Relaxed structures from a DFT study of an O vacancy holding one H in amorphous In-Ga oxide (In:Ga = 3:1)

They can include metastable forms and reference structures, such as a clean host or a free molecule. Learned potentials proposed many of the starting structures, and made any amorphous part.

A periodic cell (Ga18HIn54O107, charge +1), relaxed in r2SCAN:
180
Lattice="13.2629 0 0 0 13.2629 0 0 0 13.2629" pbc="T T T"
O 8.578 6.043 0.003
O 4.361 10.006 0.107
O 9.041 1.132 0.215
O 1.48 1.311 0.201
O 5.175 7.458 0.42
Ga 7.278 1.513 0.485
O 10.597 8.783 0.46
O 12.168 11.64 0.724
O 4.03 12.662 0.818
O 0.683 4.197 0.906
O 7.676 9.007 1.007
O 0.977 9.316 1.027
In 7.376 4.791 1.091
O 9.413 11.349 1.099
In 11.996 5.026 1.176
In 2.633 10.789 1.162
In 10.314 2.235 1.412
In 4.012 6.068 1.472
In 9.158 7.543 1.536
O 2.018 6.755 1.595
O 6.342 11.366 1.645
O 2.922 2.879 1.705
In 5.588 9.18 1.66
O 5.498 4.683 1.832
In 11.179 10.211 1.927
O 6.508 1.384 2.168
O 8.656 3.528 2.225
O 10.62 6.187 2.165
In 1.723 1.24 2.362
O 11.657 3.371 2.36
O 1.467 12.145 2.369
In 8.108 10.665 2.649
In 5.272 12.941 2.584
In 0.573 7.9 2.727
In 4.66 3.062 2.789
In 1.43 4.647 2.785
O 7.874 6.304 2.765
O 3.595 10.284 3.029
O 13.082 0.834 3.145
O 4.636 7.613 3.078
O 9.629 9.176 3.057
Ga 13.056 12.274 3.23
O 9.896 1.327 3.268
O 11.301 11.806 3.327
O 3.495 0.568 3.392
O 3.392 4.863 3.508
O 13.225 6.004 3.459
O 12.444 9.275 3.464
In 9.57 5.103 3.582
O 6.643 9.338 3.603
In 7.902 2.197 3.839
O 1.005 3.056 4.044
In 6.541 7.182 4.041
Ga 3.52 8.68 4.141
In 2.755 11.96 4.133
Ga 10.022 12.928 4.059
In 12.149 2.386 4.213
O 8.459 12.014 4.173
O 1.698 8.597 4.338
O 5.768 2.551 4.425
O 5.597 12.062 4.465
In 10.743 8.825 4.79
O 11.05 4.143 4.86
O 0.568 11.638 4.863
O 8.344 3.997 4.998
O 10.069 6.776 5.044
Ga 5.942 10.324 5.024
O 5.78 5.446 5.056
Ga 3.947 5.317 5.19
Ga 0.294 9.726 5.262
In 12.224 5.84 5.436
O 10.968 0.204 5.567
O 8.287 1.147 5.6
O 4.454 9.386 5.588
O 3.475 6.999 5.76
O 12.726 7.843 5.826
In 7.099 12.739 5.948
O 6.976 7.683 6.016
O 11.892 10.297 6.037
O 2.731 1.464 6.054
In 4.76 1.991 6.136
In 1.457 3.151 6.111
Ga 6.964 4.564 6.126
O 3.027 11.868 6.107
O 12.683 2.446 6.285
O 3.587 3.969 6.409
O 0.894 5.261 6.515
In 1.49 7.374 6.5
O 9.524 9.234 6.497
O 6.934 10.679 6.513
In 9.91 4.011 6.638
In 12.392 12.293 6.631
In 8.873 7.187 6.779
O 1.408 9.458 6.818
Ga 9.684 0.673 6.942
O 5.501 0.317 7.018
In 5.126 7.789 6.985
Ga 2.442 0.04 7.09
O 6.243 3.268 7.244
O 11.22 5.459 7.323
O 8.223 5.206 7.371
O 8.687 12.438 7.42
Ga 8.543 10.524 7.521
In 3.084 10.397 7.559
O 0.677 0.117 7.708
O 9.437 2.376 7.8
In 11.449 9.373 7.928
O 11.208 0.288 8.125
O 5.335 6.056 8.101
In 12.616 1.917 8.277
O 1.208 3.093 8.318
O 4.671 9.333 8.331
In 4.539 4.087 8.369
Ga 1.241 5.071 8.495
O 1.954 6.851 8.475
O 10.027 7.564 8.514
O 12.557 11.165 8.542
O 3.083 12.4 8.611
O 4.039 2.022 8.84
O 7.56 9.116 8.781
In 7.687 2.967 8.874
Ga 11.568 6.363 8.912
O 12.581 7.957 8.939
O 9.894 10.484 8.916
In 4.987 0.085 9.037
O 6.42 11.801 9.313
O 12.923 5.098 9.411
Ga 6.061 10.008 9.395
In 0.953 12.123 9.513
O 1.969 10.183 9.577
O 2.905 4.574 9.677
In 10.947 12.132 9.691
O 6.706 1.332 9.849
Ga 8.848 8.227 9.77
In 6.223 6.117 9.948
In 1.176 8.182 9.914
In 2.376 2.477 10.045
O 6.054 4.022 9.994
O 12.13 2.077 10.282
O 8.086 6.618 10.388
O 8.95 3.476 10.517
O 1.643 0.576 10.649
In 7.633 12.893 10.708
O 11.038 6.226 10.762
O 9.657 0.159 10.862
O 5.298 9.486 10.994
O 4.587 6.611 11.058
In 3.355 10.505 11.131
O 12.675 12.321 11.074
Ga 3.059 5.585 11.243
O 4.364 12.367 11.175
In 10.336 2.184 11.35
O 1.361 6.36 11.27
O 9.621 8.804 11.278
In 5.707 2.475 11.446
In 12.874 4.891 11.481
In 9.34 5.253 11.536
O 1.048 3.284 11.623
O 13.182 8.937 11.612
O 2.746 8.534 11.753
In 0.02 1.229 11.886
O 3.683 2.236 11.856
O 7.445 11.229 11.926
H 10.372 11.197 11.869
In 11.385 7.921 11.986
Ga 4.577 8.174 12.115
In 3.025 0.256 12.41
O 6.409 0.534 12.438
O 11.038 4.05 12.523
In 0.011 10.803 12.522
O 1.975 11.491 12.475
In 8.832 9.984 12.786
O 3.244 4.88 12.935
In 5.662 11.757 12.894
O 11.5 1.233 12.979
O 6.939 3.182 12.991
In 1.257 7.602 13.02
In 10.441 12.665 13.044
O 12.618 6.516 13.065
Ga 2.136 3.335 13.241

A periodic cell (Ga18HIn54O107, charge +1), relaxed in HSE06:
180
Lattice="13.2629 0 0 0 13.2629 0 0 0 13.2629" pbc="T T T"
Ga 2.103 3.337 0.02
O 4.355 10.021 0.108
O 9.035 1.159 0.152
O 1.478 1.296 0.174
O 5.152 7.484 0.414
Ga 7.268 1.5 0.479
O 10.591 8.766 0.468
O 12.134 11.591 0.651
O 4.006 12.675 0.818
O 0.676 4.179 0.978
O 7.685 8.988 1.001
O 0.992 9.28 1.046
In 7.392 4.773 1.087
In 11.966 4.959 1.14
O 9.404 11.339 1.083
In 2.616 10.772 1.154
In 10.273 2.181 1.441
In 4.018 6.09 1.464
In 9.172 7.527 1.535
O 2.017 6.74 1.609
In 5.603 9.186 1.64
O 6.336 11.357 1.638
O 2.939 2.809 1.711
O 5.507 4.712 1.805
In 11.187 10.216 1.916
O 10.609 6.123 2.135
O 6.494 1.355 2.153
O 8.649 3.521 2.226
In 1.803 1.118 2.283
O 11.629 3.311 2.362
O 1.434 12.11 2.366
In 8.112 10.654 2.634
In 5.264 12.919 2.59
In 0.58 7.927 2.746
In 4.661 3.115 2.768
In 1.433 4.724 2.813
O 7.893 6.305 2.775
O 9.644 9.176 3.037
O 3.591 10.289 3.013
O 4.648 7.616 3.071
O 13.214 0.878 3.24
O 9.712 1.202 3.169
O 11.325 11.859 3.262
Ga 13.068 12.318 3.294
O 3.481 0.466 3.413
O 3.413 4.876 3.495
O 13.238 6.061 3.501
O 12.429 9.28 3.474
In 9.576 5.093 3.586
O 6.653 9.325 3.581
In 7.873 2.176 3.824
In 6.547 7.183 4.03
Ga 3.537 8.691 4.127
In 2.726 11.896 4.139
Ga 10 12.894 4.058
In 12.291 2.492 4.223
O 1.017 3.231 4.15
O 8.507 11.887 4.224
O 1.719 8.634 4.327
O 5.74 2.551 4.394
O 5.658 12.045 4.453
In 10.728 8.86 4.781
O 11.074 4.171 4.866
O 0.566 11.624 4.888
O 8.36 3.969 4.983
O 10.102 6.805 5.041
Ga 5.981 10.307 5.017
O 5.799 5.448 5.05
Ga 3.967 5.321 5.185
Ga 0.297 9.7 5.291
In 12.237 5.877 5.453
O 10.951 0.177 5.555
O 8.274 1.108 5.566
O 4.489 9.37 5.559
O 3.482 6.99 5.775
O 12.788 7.853 5.849
O 6.978 7.682 6.003
O 11.893 10.29 6.045
In 7.096 12.72 5.956
O 2.75 1.499 6.092
In 4.774 2.011 6.128
Ga 6.991 4.562 6.109
O 3.036 11.865 6.104
In 1.481 3.184 6.181
O 12.704 2.454 6.309
O 3.616 3.986 6.417
In 1.521 7.376 6.542
O 9.528 9.242 6.497
O 6.937 10.671 6.527
In 9.927 4.03 6.634
O 0.909 5.283 6.582
In 12.377 12.295 6.632
In 8.884 7.207 6.757
O 1.45 9.456 6.822
Ga 9.671 0.674 6.917
O 5.511 0.344 7.006
In 5.138 7.791 6.977
Ga 2.44 0.043 7.067
O 6.26 3.288 7.243
O 8.252 5.238 7.315
O 11.231 5.473 7.326
O 8.68 12.445 7.423
Ga 8.55 10.531 7.525
In 3.089 10.417 7.575
O 0.678 0.113 7.689
O 9.406 2.39 7.754
In 11.446 9.394 7.939
O 11.203 0.306 8.104
O 5.329 6.078 8.128
In 12.628 1.906 8.282
O 4.683 9.35 8.296
O 1.198 3.102 8.365
In 4.553 4.096 8.373
Ga 1.24 5.095 8.533
O 1.946 6.879 8.523
O 10.01 7.574 8.51
O 12.555 11.189 8.524
O 3.086 12.418 8.596
O 7.57 9.152 8.813
O 4.051 2.042 8.857
In 7.689 2.942 8.878
Ga 11.558 6.389 8.914
O 12.566 7.984 8.95
O 9.912 10.51 8.903
In 4.988 0.106 9.011
O 6.388 11.818 9.333
O 12.915 5.133 9.431
Ga 6.05 10.021 9.393
In 0.952 12.139 9.492
O 1.957 10.203 9.597
O 2.912 4.579 9.686
In 10.94 12.162 9.668
Ga 8.839 8.216 9.781
O 6.706 1.329 9.855
In 1.158 8.198 9.937
O 6.067 4.017 9.991
In 6.205 6.107 9.97
In 2.388 2.486 10.062
O 12.113 2.062 10.277
O 8.064 6.614 10.392
O 8.96 3.47 10.514
O 1.629 0.587 10.64
In 7.618 12.882 10.722
O 9.632 0.167 10.821
O 11.011 6.246 10.761
O 5.254 9.472 10.966
O 12.672 12.322 11.036
O 4.583 6.586 11.092
In 3.337 10.503 11.15
O 4.342 12.349 11.189
Ga 3.048 5.57 11.266
O 1.363 6.359 11.292
O 9.618 8.808 11.282
In 10.326 2.169 11.358
In 5.71 2.468 11.439
In 12.869 4.9 11.477
In 9.336 5.249 11.52
O 13.166 8.921 11.629
O 1.039 3.292 11.65
O 3.699 2.215 11.83
O 2.725 8.535 11.769
H 10.325 11.22 11.833
In 0.009 1.237 11.87
O 7.416 11.218 11.933
In 11.372 7.912 12.004
Ga 4.554 8.174 12.104
In 3.025 0.254 12.386
O 6.406 0.522 12.43
O 11.06 4.05 12.498
In -0.001 10.81 12.463
O 1.955 11.481 12.486
In 8.814 9.979 12.782
In 5.641 11.766 12.9
O 11.495 1.208 12.969
O 6.909 3.168 12.999
O 3.221 4.864 12.959
In 1.24 7.585 13.037
In 10.431 12.65 13.029
O 12.61 6.485 13.062
O 8.582 6.015 13.258

A periodic cell (Ga18HIn54O107, charge +1), relaxed in r2SCAN:
180
Lattice="13.2629 0 0 0 13.2629 0 0 0 13.2629" pbc="T T T"
O 8.592 6.055 0.015
O 4.396 10.014 0.111
O 1.491 1.313 0.203
Ga 7.27 1.623 0.399
O 5.178 7.453 0.427
O 10.604 8.783 0.479
O 4.048 12.672 0.823
O 0.653 4.155 0.93
O 12.397 11.544 0.941
O 7.686 9.007 1.022
O 1.037 9.286 1.043
In 7.356 4.824 1.09
In 11.975 4.987 1.18
In 2.67 10.788 1.173
O 9.485 11.311 1.164
In 10.269 2.24 1.41
In 4.015 6.061 1.484
In 9.168 7.524 1.549
O 2.011 6.703 1.609
O 2.916 2.901 1.696
In 5.592 9.171 1.669
O 6.382 11.38 1.659
O 5.505 4.707 1.888
In 11.197 10.123 2.013
O 6.501 1.431 2.087
O 8.634 3.551 2.221
O 10.647 6.183 2.192
In 1.735 1.254 2.368
O 11.581 3.363 2.431
O 1.549 12.187 2.366
In 5.311 12.976 2.566
In 0.592 7.852 2.737
In 8.119 10.624 2.692
In 4.661 3.045 2.767
In 1.429 4.627 2.795
O 7.883 6.3 2.773
O 9.619 1.126 3.032
O 3.604 10.267 3.04
O 13.057 0.83 3.075
O 4.631 7.6 3.087
O 9.628 9.107 3.093
Ga 13.065 12.259 3.107
O 11.306 11.783 3.343
O 3.544 0.625 3.388
O 3.385 4.844 3.517
O 13.254 5.982 3.535
O 12.464 9.213 3.496
In 9.586 5.068 3.587
O 6.628 9.322 3.61
In 7.866 2.188 3.802
In 6.543 7.161 4.048
Ga 9.991 12.891 4.025
O 1.036 3.017 4.054
Ga 3.511 8.666 4.149
In 2.816 11.994 4.123
In 12.21 2.367 4.245
O 8.476 11.909 4.26
O 5.77 2.534 4.404
O 1.686 8.577 4.357
O 5.566 12.062 4.451
In 10.757 8.739 4.814
O 0.565 11.659 4.796
O 11.054 4.096 4.896
O 8.341 3.974 5.003
Ga 5.92 10.322 5.016
O 5.77 5.437 5.067
O 10.047 6.706 5.077
Ga 3.936 5.313 5.188
Ga 0.299 9.772 5.226
O 10.974 0.321 5.459
In 12.212 5.802 5.483
O 8.274 1.129 5.564
O 4.436 9.387 5.591
O 3.455 6.994 5.755
O 12.647 7.828 5.905
In 7.088 12.722 5.947
O 6.971 7.668 6.024
O 11.881 10.322 5.984
O 2.727 1.458 6.058
In 4.753 1.991 6.111
In 1.469 3.151 6.14
Ga 6.956 4.539 6.119
O 2.99 11.86 6.105
O 12.717 2.432 6.309
O 3.577 3.968 6.413
O 0.885 5.256 6.538
In 1.462 7.379 6.492
O 9.523 9.188 6.476
O 6.907 10.663 6.51
In 12.4 12.331 6.531
In 9.892 3.994 6.651
In 8.855 7.157 6.811
O 1.372 9.464 6.804
Ga 9.669 0.676 6.882
O 5.481 0.313 6.992
In 5.108 7.781 6.969
Ga 2.402 0.034 7.081
O 6.22 3.253 7.235
O 8.195 5.171 7.401
O 11.202 5.427 7.365
O 8.716 12.405 7.368
Ga 8.552 10.497 7.464
In 3.058 10.385 7.555
O 0.652 0.124 7.705
O 9.421 2.346 7.794
In 11.513 9.335 7.853
O 11.209 0.259 8.034
O 5.331 6.069 8.103
In 12.587 1.908 8.302
O 1.171 3.095 8.349
O 4.642 9.311 8.325
In 4.535 4.103 8.367
Ga 1.228 5.08 8.515
O 1.948 6.856 8.467
O 10.022 7.559 8.529
O 12.599 11.151 8.461
O 3.042 12.398 8.608
O 7.577 9.159 8.765
O 4.009 2.04 8.85
In 7.686 2.988 8.867
Ga 11.555 6.37 8.931
O 9.928 10.424 8.857
In 4.922 0.105 8.995
O 12.582 7.955 8.968
O 6.333 11.797 9.257
O 12.91 5.108 9.438
Ga 6.042 9.994 9.357
In 0.935 12.103 9.519
O 1.977 10.17 9.582
In 10.993 12.071 9.562
O 2.896 4.575 9.677
O 6.64 1.366 9.816
Ga 8.914 8.362 9.777
In 6.271 6.159 9.921
In 1.189 8.173 9.922
In 2.342 2.476 10.046
O 6.061 4.063 9.969
O 12.022 1.976 10.311
O 8.087 6.772 10.448
O 8.958 3.534 10.491
O 9.514 0.172 10.556
O 1.578 0.565 10.66
In 7.446 12.891 10.67
O 11.027 6.268 10.786
O 5.316 9.478 10.979
O 4.622 6.597 11.056
In 3.381 10.498 11.124
O 12.589 12.19 11.105
Ga 3.085 5.587 11.237
O 4.369 12.377 11.176
O 1.382 6.358 11.27
O 9.721 9.004 11.264
In 5.642 2.522 11.402
H 9.693 12.999 11.432
In 10.283 2.256 11.475
In 12.875 4.934 11.506
In 9.31 5.311 11.514
O 1.013 3.292 11.625
O 13.22 8.901 11.636
O 3.634 2.247 11.849
O 2.775 8.528 11.764
In 0.007 1.293 11.91
O 7.448 11.253 11.923
In 11.398 7.941 12.006
Ga 4.605 8.161 12.107
In 3.017 0.25 12.41
O 6.383 0.568 12.418
O 11.05 4.086 12.532
O 2.009 11.484 12.48
In 0.082 10.741 12.564
In 8.822 10.028 12.834
O 3.231 4.886 12.935
In 5.666 11.77 12.924
O 6.804 3.282 12.959
In 1.288 7.575 13.03
O 11.556 1.256 13.095
O 12.631 6.515 13.095
O 9.036 1.458 13.184
Ga 2.13 3.334 13.237
In 10.771 12.549 13.235

A periodic cell (Ga18HIn54O107, charge +1), relaxed in HSE06:
180
Lattice="13.2629 0 0 0 13.2629 0 0 0 13.2629" pbc="T T T"
Ga 2.11 3.332 0.018
O 8.593 6.027 0.004
O 4.384 10.031 0.115
O 1.489 1.3 0.189
Ga 7.255 1.625 0.406
O 5.153 7.481 0.416
O 10.599 8.752 0.488
O 12.319 11.465 0.777
O 4.016 12.69 0.832
O 0.666 4.147 0.994
O 7.691 8.991 1.005
O 1.047 9.25 1.047
In 7.385 4.8 1.093
O 9.473 11.294 1.148
In 11.963 4.936 1.159
In 2.646 10.767 1.168
In 10.268 2.158 1.432
In 4.02 6.089 1.475
In 9.18 7.516 1.544
O 2.017 6.702 1.618
In 5.613 9.18 1.642
O 2.946 2.822 1.71
O 6.368 11.374 1.655
O 5.523 4.753 1.866
In 11.206 10.144 1.982
O 6.489 1.408 2.089
O 8.632 3.534 2.238
O 10.624 6.117 2.155
In 1.815 1.135 2.303
O 11.585 3.302 2.408
O 1.486 12.123 2.377
In 5.298 12.957 2.581
In 4.682 3.109 2.742
In 0.6 7.889 2.747
In 8.129 10.624 2.667
In 1.435 4.694 2.826
O 7.901 6.305 2.78
O 9.568 1.08 3.027
O 3.599 10.273 3.024
O 4.647 7.606 3.075
O 9.647 9.118 3.07
O 13.208 0.868 3.218
O 11.339 11.842 3.268
Ga 13.087 12.304 3.25
O 3.513 0.498 3.42
O 3.408 4.86 3.5
O 13.254 6.038 3.538
O 12.453 9.234 3.495
In 9.582 5.069 3.591
O 6.647 9.312 3.582
In 7.858 2.179 3.801
In 6.547 7.165 4.033
Ga 9.989 12.872 4.031
Ga 3.531 8.674 4.13
In 2.776 11.912 4.136
In 12.3 2.468 4.247
O 1.026 3.195 4.162
O 1.713 8.606 4.341
O 8.522 11.836 4.27
O 5.744 2.533 4.376
O 5.642 12.045 4.441
In 10.743 8.789 4.801
O 11.072 4.142 4.89
O 0.573 11.628 4.869
O 8.356 3.961 4.997
Ga 5.966 10.305 5.006
O 5.79 5.439 5.063
O 10.086 6.751 5.067
Ga 3.957 5.311 5.182
Ga 0.293 9.711 5.268
O 10.956 0.237 5.493
O 8.275 1.096 5.534
In 12.227 5.849 5.479
O 4.48 9.365 5.556
O 3.467 6.98 5.769
O 12.734 7.846 5.881
In 7.092 12.711 5.945
O 6.979 7.663 6.008
O 11.88 10.3 6.002
O 2.735 1.494 6.094
In 4.756 2.015 6.1
Ga 6.982 4.55 6.115
O 3.022 11.858 6.109
In 1.467 3.176 6.204
O 12.699 2.446 6.334
O 3.599 3.981 6.418
In 1.501 7.37 6.532
O 9.529 9.204 6.487
O 6.922 10.659 6.514
In 9.916 4.016 6.647
O 0.89 5.276 6.594
In 12.382 12.309 6.572
In 8.874 7.18 6.786
O 1.425 9.448 6.813
Ga 9.663 0.667 6.884
O 5.497 0.348 6.973
In 5.125 7.779 6.957
Ga 2.402 0.035 7.056
O 6.239 3.274 7.237
O 8.231 5.209 7.351
O 11.211 5.46 7.354
O 8.692 12.418 7.38
Ga 8.555 10.511 7.482
In 3.066 10.402 7.574
O 0.656 0.121 7.69
O 9.394 2.365 7.75
In 11.487 9.364 7.885
O 11.203 0.27 8.057
O 5.326 6.082 8.121
In 12.588 1.893 8.311
O 4.657 9.324 8.284
O 1.151 3.101 8.389
In 4.543 4.106 8.367
Ga 1.219 5.097 8.547
O 1.944 6.87 8.512
O 10.003 7.575 8.53
O 12.593 11.168 8.456
O 3.045 12.417 8.595
O 7.583 9.196 8.8
O 4.009 2.057 8.858
In 7.686 2.953 8.876
Ga 11.546 6.396 8.929
O 12.577 7.975 8.947
O 9.938 10.466 8.862
In 4.925 0.131 8.959
O 6.293 11.813 9.27
Ga 6.027 10.006 9.356
O 12.898 5.139 9.454
In 0.947 12.124 9.494
O 1.973 10.188 9.601
In 10.99 12.098 9.591
O 2.899 4.573 9.683
O 6.622 1.361 9.826
Ga 8.884 8.329 9.794
In 6.238 6.138 9.942
In 1.173 8.184 9.934
O 6.064 4.049 9.967
In 2.348 2.482 10.062
O 12.017 1.977 10.315
O 8.056 6.744 10.439
O 9.444 0.237 10.491
O 8.962 3.534 10.486
O 1.571 0.585 10.66
In 7.42 12.875 10.685
O 10.999 6.289 10.78
O 5.264 9.454 10.947
O 12.646 12.19 11.039
O 4.606 6.571 11.083
In 3.37 10.498 11.145
O 4.35 12.363 11.198
Ga 3.069 5.563 11.258
O 1.382 6.351 11.287
O 9.688 8.972 11.28
H 9.659 13.057 11.347
In 5.64 2.512 11.402
In 10.281 2.26 11.484
In 12.872 4.935 11.5
In 9.305 5.309 11.497
O 13.197 8.869 11.631
O 1.01 3.297 11.657
O 3.645 2.228 11.832
O 2.748 8.53 11.776
In 13.258 1.3 11.909
O 7.386 11.227 11.92
In 11.377 7.926 12.028
Ga 4.574 8.156 12.093
In 3.012 0.248 12.39
O 6.388 0.561 12.423
O 11.079 4.086 12.501
In 0.087 10.729 12.477
O 2 11.474 12.492
In 8.8 10.037 12.82
In 5.638 11.789 12.941
O 6.751 3.275 12.981
O 3.218 4.866 12.958
In 1.27 7.554 13.04
O 11.535 1.208 13.075
O 12.625 6.482 13.088
In 10.731 12.47 13.081
O 9.017 1.538 13.178
